Relaxed crystal structures

Cs2GeBr4 (I4/mmm), relaxed in HSEsol:
{"group": "I4/mmm", "cell": {"a": 5.451, "c": 17.737}, "sites": [["Cs", "4e", 0, 0, 0.3586], ["Ge", "2a", 0, 0, 0], ["Br", "4c", 0, 0.5, 0], ["Br", "4e", 0, 0, 0.1568]]}

Cs2CdCl4 (I4/mmm), relaxed in HSEsol:
{"group": "I4/mmm", "cell": {"a": 5.227, "c": 16.755}, "sites": [["Cs", "4e", 0, 0, 0.359], ["Cd", "2a", 0, 0, 0], ["Cl", "4c", 0, 0.5, 0], ["Cl", "4e", 0, 0, 0.1535]]}

Ba2SnO4 (I4/mmm), relaxed in HSEsol:
{"group": "I4/mmm", "cell": {"a": 4.113, "c": 13.147}, "sites": [["Ba", "4e", 0, 0, 0.3539], ["Sn", "2a", 0, 0, 0], ["O", "4c", 0, 0.5, 0], ["O", "4e", 0, 0, 0.1556]]}

Sr2SnO4 (I4/mmm), relaxed in HSEsol:
{"group": "I4/mmm", "cell": {"a": 4.02, "c": 12.476}, "sites": [["Sr", "4e", 0, 0, 0.3538], ["Sn", "2a", 0, 0, 0], ["O", "4c", 0, 0.5, 0], ["O", "4e", 0, 0, 0.1635]]}

Sr2ZnO2Cl2 (I4/mmm), relaxed in HSEsol:
{"group": "I4/mmm", "cell": {"a": 4.026, "c": 15.08}, "sites": [["Sr", "4e", 0, 0, 0.3932], ["Zn", "2a", 0, 0, 0], ["O", "4c", 0, 0.5, 0], ["Cl", "4e", 0, 0, 0.1814]]}

Sr2ZnO2Br2 (I4/mmm), relaxed in HSEsol:
{"group": "I4/mmm", "cell": {"a": 4.047, "c": 16.61}, "sites": [["Sr", "4e", 0, 0, 0.4037], ["Zn", "2a", 0, 0, 0], ["O", "4c", 0, 0.5, 0], ["Br", "4e", 0, 0, 0.176]]}

Sr2MgO2I2 (I4/mmm), relaxed in HSEsol:
{"group": "I4/mmm", "cell": {"a": 4.098, "c": 19.457}, "sites": [["Sr", "4e", 0, 0, 0.4192], ["Mg", "2a", 0, 0, 0], ["O", "4c", 0, 0.5, 0], ["I", "4e", 0, 0, 0.1657]]}

Ba2PdO2Cl2 (I4/mmm), relaxed in HSEsol:
{"group": "I4/mmm", "cell": {"a": 4.083, "c": 16.654}, "sites": [["Ba", "4e", 0, 0, 0.3886], ["Pd", "2a", 0, 0, 0], ["O", "4c", 0, 0.5, 0], ["Cl", "4e", 0, 0, 0.1881]]}

Cs2CaI2Br2 (I4/mmm), relaxed in HSEsol:
{"group": "I4/mmm", "cell": {"a": 5.645, "c": 18.975}, "sites": [["Cs", "4e", 0, 0, 0.3639], ["Ca", "2a", 0, 0, 0], ["Br", "4c", 0, 0.5, 0], ["I", "4e", 0, 0, 0.163]]}

Cs2MgI4 (I4/mmm), relaxed in HSEsol:
{"group": "I4/mmm", "cell": {"a": 5.797, "c": 18.64}, "sites": [["Cs", "4e", 0, 0, 0.3597], ["Mg", "2a", 0, 0, 0], ["I", "4c", 0, 0.5, 0], ["I", "4e", 0, 0, 0.1549]]}

Rb2MgI4 (I4/mmm), relaxed in HSEsol:
{"group": "I4/mmm", "cell": {"a": 5.752, "c": 17.974}, "sites": [["Rb", "4e", 0, 0, 0.3613], ["Mg", "2a", 0, 0, 0], ["I", "4c", 0, 0.5, 0], ["I", "4e", 0, 0, 0.1602]]}

Sr2ZnO2Br2 (P21/m), relaxed in HSEsol:
{"group": "P2_1/m", "cell": {"a": 9.617, "b": 6.103, "c": 6.442, "beta": 112.86}, "sites": [["Sr", "2e", 0.0005, 0.25, 0.1636], ["Sr", "2e", 0.3619, 0.25, 1.1294], ["Zn", "2e", 0.739, 0.25, 0.7219], ["O", "4f", 0.8239, -0.0028, 0.8859], ["Br", "2e", 0.4655, 0.25, 0.6786], ["Br", "2e", 0.7435, 0.25, 0.3423]]}

Sr2ZnO2Br2 (P-3m1), relaxed in HSEsol:
{"group": "P-3m1", "cell": {"a": 4.053, "c": 12.809}, "sites": [["Zn", "1a", 0, 0, 0], ["O", "2c", 0, 0, 0.1355], ["Sr", "2d", "1/3", "2/3", 0.2226], ["Br", "2d", "1/3", "2/3", 0.6367]]}
